Relaxed surfaces of Ni3BO5 (Pbam)

Miller indices refer to the conventional cell with roughly a = 9.0 Å, b = 12.2 Å, c = 2.9 Å. A slab's termination, or an adsorbate's site, needn't be the most stable one. Unless it was free, the lattice is the bulk crystal's, which may come from another functional.

A (311) slab (20 B, 60 Ni and 100 O atoms, net moment 60.1 μB), relaxed in r2SCAN:
180
Lattice="12.5385 0 0 -2.0594 12.4459 0 0 0 25.4525" pbc="T T F"
O 2.082 8.683 6.878
O 0.394 3.449 7.625
O 9.771 0.321 7.662
B 2.262 7.818 7.868
O 6.9 9.699 8.027
Ni 9.98 2.191 8.061
Ni 0.982 5.139 8.126
Ni 6.361 11.578 8.147
O 1.152 7.046 8.199
O 9.814 4.105 8.286
O 5.92 6.935 8.272
B 0.389 2.39 8.436
Ni 5.233 8.741 8.397
O 9.24 10.072 8.409
O 5.006 3.942 8.524
O 3.472 7.699 8.547
O 4.532 10.76 8.523
Ni 4.376 5.852 8.611
B 8.099 9.346 8.599
Ni 9.345 12.089 8.553
O 11.768 1.667 8.722
Ni 10.507 5.832 8.704
Ni 3.085 12.04 8.691
O 3.966 1.169 8.822
Ni 3.332 3.023 8.831
O 2.66 4.823 8.881
O 1.574 1.984 9.084
O 7.234 4.521 9.109
O 11.005 7.702 9.113
O 1.457 11.058 9.058
Ni 2.338 0.149 9.219
B 6.154 3.698 9.227
Ni 7.401 6.431 9.207
Ni -1.514 9.704 9.231
O -1.384 11.649 9.399
O 8.093 8.261 9.492
O -0.357 5.326 9.613
O 9.119 2.142 9.784
B 1.486 10.012 9.943
Ni 9.035 4.021 9.974
Ni 0.191 7.276 9.98
O 6.236 2.642 10.131
O 9.094 5.974 10.1
O 6.342 11.735 10.137
Ni 7.557 1.115 10.184
O 0.321 9.29 10.153
O 5.181 8.924 10.349
O 5.901 0.052 10.481
Ni 4.562 10.69 10.456
O 8.668 12.049 10.455
B -0.394 4.312 10.57
O 4.369 5.973 10.62
Ni 9.771 7.839 10.64
Ni 3.507 7.869 10.609
O 2.638 9.715 10.639
Ni 4.564 1.593 10.688
Ni 10.864 1.647 10.655
Ni 2.547 5.04 10.838
B 7.513 11.374 10.764
O 3.282 3.177 10.856
O 10.97 3.684 10.86
O 1.821 6.844 10.95
O 6.659 6.416 11.086
O 2.891 0.514 11.157
Ni 1.635 2.139 11.226
O 0.774 3.994 11.208
Ni 6.833 8.445 11.241
O 10.375 9.727 11.16
B 5.516 5.681 11.314
Ni 10.492 11.704 11.295
O 0.009 1.166 11.586
O -1.077 7.292 11.675
O 7.468 10.36 11.676
O 8.424 4.052 11.768
Ni 8.412 5.953 12.057
Ni -0.485 9.22 12.105
B 0.855 11.947 12.096
O 7.666 1.191 12.181
Ni 6.802 3.058 12.154
O 5.543 4.677 12.247
O 8.505 7.918 12.212
O -0.301 11.24 12.318
O 4.526 10.811 12.367
O 10.003 1.531 12.53
Ni 5.91 0.155 12.56
O 5.163 1.995 12.588
B 11.431 6.299 12.624
Ni 3.867 3.583 12.726
Ni 10.136 3.583 12.726
O 3.664 7.936 12.67
Ni 2.837 9.806 12.726
Ni 9.106 9.806 12.726
B 8.841 0.867 12.829
O 2.01 11.676 12.782
O 2.57 5.17 12.864
O 10.269 5.635 12.922
Ni 1.823 7.01 12.892
O 5.975 8.372 13.135
O 1.147 8.801 13.085
O 2.19 2.489 13.205
O 9.707 11.693 13.24
Ni 0.931 4.108 13.298
O 0.067 5.975 13.271
Ni 6.159 10.392 13.347
Ni 11.859 1.213 13.395
B 4.819 7.664 13.356
O 11.848 3.114 13.685
O 10.744 9.252 13.776
O 6.751 12.319 13.777
O 7.724 6 13.866
B 2.217 1.485 14.138
O 6.96 3.172 14.244
Ni 6.098 5.027 14.227
Ni 7.72 7.907 14.158
Ni -1.159 11.167 14.211
O 4.842 6.652 14.295
O 7.837 9.884 14.292
O 1.075 0.749 14.367
O 5.912 0.322 14.502
Ni 5.186 2.126 14.614
O 9.301 3.482 14.593
O 4.451 3.988 14.597
B 10.699 8.237 14.689
O 3.364 1.193 14.833
Ni 9.408 5.519 14.798
Ni 3.169 5.573 14.765
O 3.036 9.897 14.814
Ni 2.167 11.743 14.843
Ni 8.441 11.773 14.812
B 8.127 2.853 14.882
O 1.832 7.114 14.971
O 9.545 7.562 14.997
Ni 1.112 8.921 14.997
O 0.492 10.688 15.104
O 1.497 4.524 15.322
Ni 0.177 6.05 15.268
O -0.668 7.877 15.315
O 5.352 10.322 15.3
O 11.177 1.192 15.353
Ni 11.237 3.145 15.479
B 4.187 9.6 15.509
Ni 5.482 12.335 15.472
O 11.153 5.024 15.669
O 8.091 1.84 15.84
O 10.119 11.35 15.96
O 7.057 7.963 16.053
Ni 0.332 0.735 16.245
B 1.579 3.468 16.225
Ni 5.395 7.017 16.234
Ni 7.188 9.907 16.222
O 0.499 2.645 16.343
O 7.207 11.91 16.339
O 6.159 5.182 16.369
O 4.217 8.553 16.394
O 5.073 2.343 16.572
Ni 4.402 4.143 16.622
O 3.767 5.997 16.631
Ni 9.765 1.334 16.749
O 8.503 5.499 16.73
Ni 3.357 1.314 16.842
Ni 2.589 7.572 16.761
O 2.727 3.224 16.928
Ni 8.867 7.523 16.9
O 1.142 8.852 16.929
B 10.114 10.266 16.853
O 2.201 11.913 16.906
B 7.344 4.776 17.017
O 8.972 9.54 17.044
Ni 0.441 10.87 17.055
O 1.813 0.231 17.18
O 10.457 3.061 17.167
O 6.581 0.119 17.253
Ni 6.751 2.027 17.327
Ni -0.687 8.034 17.306
Ni 10.292 4.975 17.391
O -1.226 9.912 17.425
B 3.412 11.794 17.584
O 7.339 3.716 17.827
O 10.5 6.845 17.79
O 3.592 10.929 18.575

A (130) slab (12 B, 36 Ni and 60 O atoms, net moment 35.9 μB), relaxed in r2SCAN with the first 44 atoms held:
108
Lattice="2.9338 0 0 0 29.7268 0 0 0 26.3709" pbc="T T F"
O 0 29.628 11.124
B 0 23.144 11.162
O 1.467 2.168 11.346
Ni 1.467 10.979 11.285
Ni 1.467 25.815 11.273
O 0 27.26 11.339
Ni 0 8.307 11.498
O 0 24.41 11.709
O 0 19.178 11.781
Ni 1.467 5.743 11.875
Ni 1.467 20.606 11.875
O 0 16.802 12.041
O 0 22.035 11.969
Ni 0 3.179 12.251
O 1.467 9.318 12.403
O 0 13.953 12.41
Ni 1.467 0.507 12.464
Ni 1.467 15.398 12.476
O 0 11.585 12.625
B 0 18.069 12.587
O 0 6.761 12.881
O 1.467 4.126 13.053
B 0 12.835 13.21
O 1.467 26.081 13.258
Ni 0 27.429 13.413
O 0 1.516 13.501
O 1.467 28.657 13.589
Ni 0 9.864 13.728
Ni 0 24.728 13.728
O 1.467 20.798 13.867
O 0 18.213 13.955
Ni 0 22.026 14.042
B 0 6.894 14.246
O 1.467 23.374 14.198
O 1.467 15.603 14.402
O 0 12.967 14.575
O 0 8.144 14.83
B 0 1.659 14.868
Ni 1.467 4.331 14.979
O 0 5.776 15.045
Ni 1.467 19.222 14.992
O 1.467 10.411 15.052
Ni 0 16.549 15.204
O 0 2.926 15.415
O 1.467 28.751 7.109
O 1.467 23.573 7.721
Ni 0 29.708 7.877
O 0 10.555 7.984
Ni 1.467 27.273 8.267
O 0 8.271 8.476
Ni 0 24.527 8.478
O 1.467 0.98 8.637
O 0 5.746 8.776
Ni 1.467 7.027 8.832
B 0 9.597 8.9
Ni 1.467 22.035 8.872
O 0 3.368 8.996
O 1.467 25.581 9.171
O 0 28.201 9.21
B 0 4.569 9.547
O 1.467 17.732 9.505
Ni 0 19.092 9.747
O 1.467 20.385 9.767
O 0 23.005 9.794
Ni 0 1.718 9.914
Ni 0 16.508 10.054
O 0 9.923 10.257
O 1.467 12.565 10.253
Ni 0 13.702 10.406
O 1.467 15.114 10.408
B 0 28.386 10.584
O 1.467 7.347 10.736
O 0 4.747 10.939
Ni 1.467 14.025 15.587
O 0 27.366 15.561
Ni 1.467 28.846 15.585
O 0 0.549 15.685
O 0 24.974 15.82
Ni 0 11.461 15.952
O 1.467 17.623 16.117
Ni 1.467 23.547 16.139
Ni 1.467 8.81 16.19
O 0 22.183 16.208
O 0 19.772 16.294
B 0 26.239 16.337
O 0 15.046 16.545
O 1.467 12.435 16.725
B 0 21.005 16.979
O 1.467 4.554 17.055
Ni 0 5.973 17.054
O 0 9.886 17.25
Ni 0 3.222 17.401
O 1.467 7.214 17.404
Ni 0 18.033 17.399
Ni 0 0.677 17.707
O 0 26.355 17.741
O 1.467 29.123 17.675
B 0 15.268 17.94
O 1.467 2.025 17.982
O 0 20.944 18.283
Ni 1.467 27.428 18.285
O 0 16.518 18.429
B 0 10.23 18.594
Ni 1.467 12.807 18.627
O 0 14.117 18.72
Ni 1.467 8.019 19.033
O 0 11.495 19.049
O 0 9.13 19.49

A (041) slab (20 B, 60 Ni and 100 O atoms, net moment 68 μB), relaxed in r2SCAN:
180
Lattice="9.0374 0 0 0 16.9212 0 0 0 25.2971" pbc="T T F"
O 8.172 16.364 7.237
O 5.582 10.798 7.503
O 7.867 2.153 7.577
O 7.923 8.612 7.634
Ni 0.261 14.826 7.639
O 5.645 0.177 7.701
O 3.117 15.266 7.783
O 1.533 6.64 7.889
O 0.884 13.097 7.884
Ni 8.994 0.848 8.205
Ni 4.459 9.549 8.24
O 5.828 3.127 8.295
B 7.214 3.127 8.255
B 6.321 11.64 8.259
O 7.672 11.492 8.436
Ni 6.786 15.959 8.402
Ni 0.151 5.613 8.546
Ni 6.841 7.441 8.454
B 2.088 7.701 8.503
O 3.458 7.93 8.474
Ni 4.404 14.129 8.509
B 2.578 16.224 8.535
Ni 2.195 12.01 8.626
O 1.167 16.3 8.629
Ni 4.826 1.451 8.66
Ni 8.763 9.839 8.659
Ni 2.182 3.347 8.843
O 7.873 4.135 8.985
O 5.69 12.683 8.981
O 7.947 14.571 9.12
O 5.666 6.049 9.168
O 3.28 0.202 9.317
O 0.922 2.044 9.285
O 1.293 8.568 9.285
O 3.422 10.662 9.316
Ni 4.746 4.364 9.399
Ni 8.85 12.74 9.431
O 5.81 8.756 9.524
O 5.532 15.215 9.619
O 7.738 0.251 9.704
O 3.681 2.743 9.716
O 8.082 6.636 9.715
O 1.361 4.731 9.838
O 0.905 11.071 9.805
O 3.144 13.283 9.79
Ni 4.493 7.336 10.182
O 7.871 9.511 10.448
B 6.504 9.606 10.376
Ni 6.658 13.867 10.44
Ni 0.012 15.772 10.368
O 5.667 1.141 10.461
B 7.041 1.149 10.487
Ni 9.011 3.374 10.53
Ni 6.893 5.402 10.479
Ni 4.479 11.898 10.489
Ni 2.169 1.306 10.645
B 2.084 5.63 10.633
O 3.446 5.626 10.572
Ni 2.27 9.824 10.573
B 2.43 14.117 10.644
O 1.065 14.05 10.671
Ni 0.014 7.871 10.808
Ni 4.524 16.38 10.814
O 5.814 10.494 11.145
O 5.604 4.091 11.217
O 7.946 12.513 11.214
O 7.723 2.011 11.285
O 3.517 8.56 11.361
O 3.133 14.974 11.445
O 0.951 0.04 11.55
O 1.38 6.452 11.46
Ni 4.507 2.37 11.591
Ni 9.013 10.798 11.585
O 5.845 6.741 11.703
O 5.469 13.11 11.716
O 8.066 4.633 11.753
O 7.673 15.132 11.754
O 1.338 2.692 11.931
O 3.141 11.196 11.894
O 3.481 0.633 12.035
O 1.048 9.093 11.962
Ni 4.526 5.317 12.365
Ni 9.016 13.74 12.408
B 6.538 7.575 12.547
Ni 6.669 11.825 12.516
O 5.612 16.006 12.534
Ni 6.875 3.357 12.594
O 7.918 7.526 12.566
Ni 4.507 9.806 12.578
B 6.988 16.005 12.569
Ni 9.026 1.332 12.719
O 3.399 3.613 12.731
Ni 2.357 7.781 12.703
B 2.469 12.055 12.729
B 2.019 3.564 12.75
O 1.093 12.054 12.763
Ni 2.15 16.235 12.781
Ni 0.007 5.821 12.933
Ni 4.497 14.32 12.889
O 5.566 2.046 13.335
O 7.999 10.506 13.262
O 5.856 8.447 13.366
O 7.66 16.863 13.403
O 3.547 6.506 13.544
O 3.154 12.927 13.543
O 1.327 4.397 13.594
O 0.95 14.95 13.581
Ni 4.495 0.341 13.712
Ni 9.026 8.769 13.706
O 5.469 11.098 13.748
O 5.899 4.686 13.837
O 8.035 2.579 13.936
O 7.652 13.086 13.852
O 3.204 9.128 14.012
O 1.085 7.048 14.08
O 3.427 15.546 14.083
O 1.296 0.644 14.152
Ni 4.532 3.268 14.489
Ni 0.006 11.68 14.483
O 5.583 14.009 14.626
Ni 6.789 1.314 14.724
B 6.603 5.509 14.664
O 7.964 5.513 14.725
Ni 6.688 9.832 14.652
B 6.949 13.943 14.653
O 3.353 1.628 14.849
Ni 2.375 5.737 14.818
Ni 4.492 7.765 14.767
O 1.149 9.998 14.836
B 2.522 9.99 14.81
Ni 8.997 16.162 14.808
B 1.985 1.533 14.921
Ni 4.531 12.288 14.929
Ni 2.14 14.192 14.857
Ni 9.012 3.803 15.115
O 5.424 0.068 15.492
O 5.88 6.408 15.459
O 7.663 14.776 15.507
O 3.563 4.502 15.582
O 8.2 8.396 15.581
O 3.219 10.888 15.593
O 1.013 12.845 15.678
O 1.291 2.383 15.773
Ni 0.227 6.775 15.898
Ni 4.331 15.32 15.866
O 7.941 0.477 15.981
O 5.811 2.571 16.012
O 5.44 9.095 16.013
O 7.798 10.936 15.98
O 1.148 5.09 16.129
O 3.429 13.489 16.177
O 3.355 7.004 16.312
O 1.171 15.377 16.316
Ni 6.701 7.791 16.454
Ni 4.244 1.3 16.638
Ni 0.307 9.688 16.637
O 5.685 11.76 16.668
Ni 6.714 16.049 16.671
O 7.977 3.208 16.823
B 6.606 3.438 16.794
Ni 2.323 3.698 16.843
Ni 4.669 5.526 16.751
B 7.097 11.836 16.763
Ni 8.923 13.931 16.788
Ni 2.267 12.1 16.895
O 3.153 16.568 16.862
O 1.309 8.012 17.002
B 2.696 8.012 17.042
B 1.803 16.42 17.038
Ni 8.977 1.59 17.057
Ni 4.476 10.291 17.092
O 6.052 4.499 17.408
O 5.403 14.963 17.413
O 7.636 12.794 17.514
O 1.126 10.962 17.597
O 3.404 2.527 17.663
O 3.348 8.985 17.721
Ni 4.78 13.234 17.659
O 1.063 0.341 17.794
O 3.653 11.696 18.06

A (111) slab (16 B, 48 Ni and 80 O atoms, net moment 48 μB), relaxed in r2SCAN:
144
Lattice="9.5017 0 0 0.9059 12.5057 0 0 0 25.3445" pbc="T T F"
O 5.473 8.872 7.293
O 7.066 0.06 7.367
B 6.193 9.978 7.545
O 5.589 11.242 7.514
O 9.857 5.91 7.719
Ni 1.023 4.175 7.846
Ni 8.026 1.647 7.948
O 7.53 9.87 7.909
O 4.781 6.309 7.976
Ni 3.957 8.022 7.976
O 2.942 9.589 7.987
B 1.074 7.014 8.12
Ni 5.45 0.285 8.234
O 9.96 8.213 8.246
O 8.919 3.301 8.28
O 4.417 3.374 8.459
O 2.422 6.871 8.481
Ni 3.482 5.093 8.615
Ni 8.13 5.197 8.602
Ni 3.908 11.185 8.559
Ni 8.526 11.303 8.605
O 7.238 6.822 8.782
O 6.28 1.979 8.86
B 5.706 3.261 8.869
Ni 1.394 9.695 8.99
O 8.765 0.288 9.232
O 3.842 0.439 9.152
Ni 8.148 8.418 9.223
Ni 3.051 2.156 9.339
O 6.436 4.324 9.341
O 2.044 3.873 9.358
O 2.139 11.501 9.538
B 0.601 0.216 9.603
Ni 5.65 6.285 9.621
O 4.654 8.072 9.865
O 9.173 10.022 9.864
O 7.18 12.011 9.916
O 1.232 1.355 10.026
Ni 9.71 3.178 10.244
B 5.356 9.202 10.208
O 4.704 10.412 10.233
O 8.968 5.117 10.422
O 3.915 5.612 10.508
Ni 7.22 1.07 10.605
Ni 2.921 7.327 10.586
O 6.675 9.081 10.558
O 2.03 9.028 10.691
B 9.608 6.25 10.893
O 8.973 7.472 10.916
Ni 5.445 12.18 10.915
O 8.122 2.624 11.247
O 3.538 2.659 11.238
Ni 2.451 4.406 11.318
Ni 7.225 4.389 11.294
Ni 7.7 10.646 11.332
Ni 2.952 10.655 11.309
O 6.306 6.15 11.395
O 1.399 6.159 11.354
O 5.474 1.35 11.659
B 4.846 2.57 11.689
Ni 9.924 9.117 11.717
O 3.848 12.295 11.949
Ni 2.043 1.477 12.038
Ni 7.244 7.729 12.033
O 8.756 12.237 12.054
O 1.049 3.175 12.153
O 5.499 3.676 12.158
Ni 4.711 5.579 12.34
O 1.206 10.899 12.37
B 10.075 12.119 12.424
O 3.721 7.417 12.499
O 6.252 11.33 12.607
O 8.222 9.323 12.737
O 0.345 0.73 12.846
B 4.399 8.534 12.921
Ni 8.857 2.568 13.005
O 3.766 9.753 12.974
O 8.069 4.471 13.186
O 3.018 4.972 13.191
Ni 6.324 0.419 13.311
Ni 2.024 6.67 13.306
O 5.718 8.416 13.291
O 1.125 8.358 13.396
Ni 4.55 11.536 13.627
B 8.722 5.577 13.656
O 8.094 6.797 13.685
O 7.262 1.997 13.949
O 2.667 1.988 13.991
Ni 1.616 3.741 14.026
Ni 2.021 9.998 14.035
Ni 6.774 10.007 14.012
Ni 6.343 3.758 14.051
O 0.529 5.488 14.107
O 5.446 5.523 14.097
O 4.596 0.675 14.429
Ni 9.029 8.473 14.429
B 3.96 1.897 14.452
Ni 6.348 7.078 14.739
O 2.942 11.625 14.653
Ni 1.145 0.82 14.758
O 9.653 2.535 14.837
O 7.799 11.572 14.786
O 4.6 3.03 14.922
Ni 3.858 4.969 15.1
O 9.77 10.241 15.111
B 9.118 11.451 15.136
O 2.834 6.792 15.318
O 7.294 8.642 15.429
O 8.914 0.075 15.48
O 5.301 10.631 15.48
Ni 7.918 1.862 15.724
B 3.465 7.931 15.741
O 2.833 9.152 15.806
O 7.133 3.823 16.004
O 2.023 4.274 15.987
Ni 1.015 5.991 16.006
O 4.804 7.859 16.112
Ni 6.326 12.235 16.122
O 9.726 7.708 16.193
Ni 3.578 10.958 16.354
B 7.862 4.886 16.476
O 7.288 6.169 16.484
O 6.33 1.325 16.563
Ni 5.438 2.95 16.742
Ni 0.584 3.054 16.73
Ni 5.948 9.35 16.739
Ni 1.064 9.468 16.786
O 1.645 1.276 16.863
O 9.152 4.774 16.885
O 4.65 4.846 17.064
Ni 8.118 7.862 17.11
O 4.514 12.44 17.098
B 2.992 1.133 17.224
Ni 0.109 0.125 17.368
O 8.787 1.838 17.368
Ni 5.542 6.5 17.396
O 6.944 10.783 17.435
O 2.03 11.064 17.358
Ni 3.043 3.972 17.498
O 3.711 2.238 17.625
O 8.885 9.411 17.83
B 8.281 10.675 17.799
O 6.502 8.087 17.977
O 9.001 11.781 18.052

A (010) slab (4 B, 12 Ni and 20 O atoms, net moment 12 μB), relaxed in r2SCAN with the first 15 atoms held:
36
Lattice="2.9338 0 0 0 9.0374 0 0 0 27.4085" pbc="T T F"
Ni 1.467 0.015 11.413
O 0 3.189 11.607
O 0 7.707 11.945
Ni 1.467 4.534 12.139
O 1.467 0.992 13.085
O 0 5.636 13.112
B 0 7.016 13.133
Ni 0 2.184 13.429
O 1.467 3.477 13.84
O 0 7.696 14.323
Ni 1.467 0 14.823
Ni 0 4.519 14.823
O 0 1.342 15.323
O 1.467 5.56 15.807
Ni 0 6.854 16.218
O 1.467 3.575 7.124
Ni 0 2.386 7.401
O 1.467 1.065 7.674
Ni 0 0.124 8.709
Ni 1.467 4.402 8.83
O 0 3.15 9.262
O 1.467 8.049 9.567
Ni 0 6.745 10.153
O 1.467 5.504 10.364
O 0 1.109 10.462
B 0 2.472 10.468
O 1.467 8.041 16.528
B 0 1.974 16.559
O 0 3.373 16.604
Ni 1.467 4.525 17.462
O 0 1.258 17.722
O 0 5.798 18.053
Ni 1.467 9.024 18.186
O 0 8.02 19.024
B 0 6.652 19.169
O 0 6.111 20.38

A (110) slab (8 B, 24 Ni and 40 O atoms, net moment 24 μB), relaxed in r2SCAN with the first 40 atoms held:
72
Lattice="2.9338 0 0 0 15.175 0 0 0 30.4198" pbc="T T F"
Ni 0 13.24 11.495
O 0 6.873 11.638
B 0 5.511 11.801
O 0 11.178 11.772
O 1.467 2.473 12.18
Ni 1.467 0.486 12.418
Ni 1.467 8.073 12.418
O 1.467 13.674 12.657
B 0 10.635 13.036
O 0 4.969 13.064
O 0 9.274 13.198
Ni 0 2.907 13.342
O 0 0.883 13.794
O 0 11.474 14.132
O 1.467 7.268 14.25
Ni 1.467 12.912 14.437
Ni 1.467 5.342 14.461
O 1.467 3.347 14.626
B 0 0.332 15.049
Ni 0 8.254 15.003
O 0 14.141 15.201
O 1.467 9.354 15.797
O 0 5.217 15.927
Ni 0 3.177 16.048
Ni 0 10.764 16.048
O 0 1.137 16.17
O 1.467 12.175 16.299
O 0 7.388 16.896
B 0 6.022 17.047
Ni 0 13.275 17.093
O 1.467 3.007 17.471
Ni 1.467 1.011 17.635
Ni 1.467 8.617 17.659
O 1.467 14.261 17.847
O 0 10.055 17.965
O 0 5.471 18.303
Ni 0 3.447 18.754
O 0 12.255 18.898
O 0 1.385 19.032
B 0 10.893 19.061
O 1.467 1.774 7.035
Ni 1.467 15.131 7.382
O 1.467 13.218 7.479
Ni 0 2.74 7.746
O 1.467 4.007 8.427
Ni 0 12.991 8.667
O 0 15.018 8.728
Ni 0 5.366 8.809
O 1.467 6.699 8.931
O 0 2.024 9.656
B 0 0.67 9.84
Ni 0 7.757 9.82
O 1.467 12.596 9.959
Ni 1.467 3.264 10.391
O 1.467 8.864 10.478
Ni 1.467 10.714 10.508
O 0 4.673 10.704
O 0 0.085 11.061
O 1.467 7.872 19.403
Ni 1.467 5.91 19.686
Ni 1.467 13.56 19.66
O 1.467 3.905 19.883
B 0 0.834 20.32
O 0 10.294 20.275
Ni 0 8.451 20.466
O 0 14.646 20.452
O 0 6.364 21.045
O 0 1.736 21.369
Ni 1.467 3.05 21.605
O 0 4.208 22.221
B 0 5.601 22.209
O 0 6.153 23.42
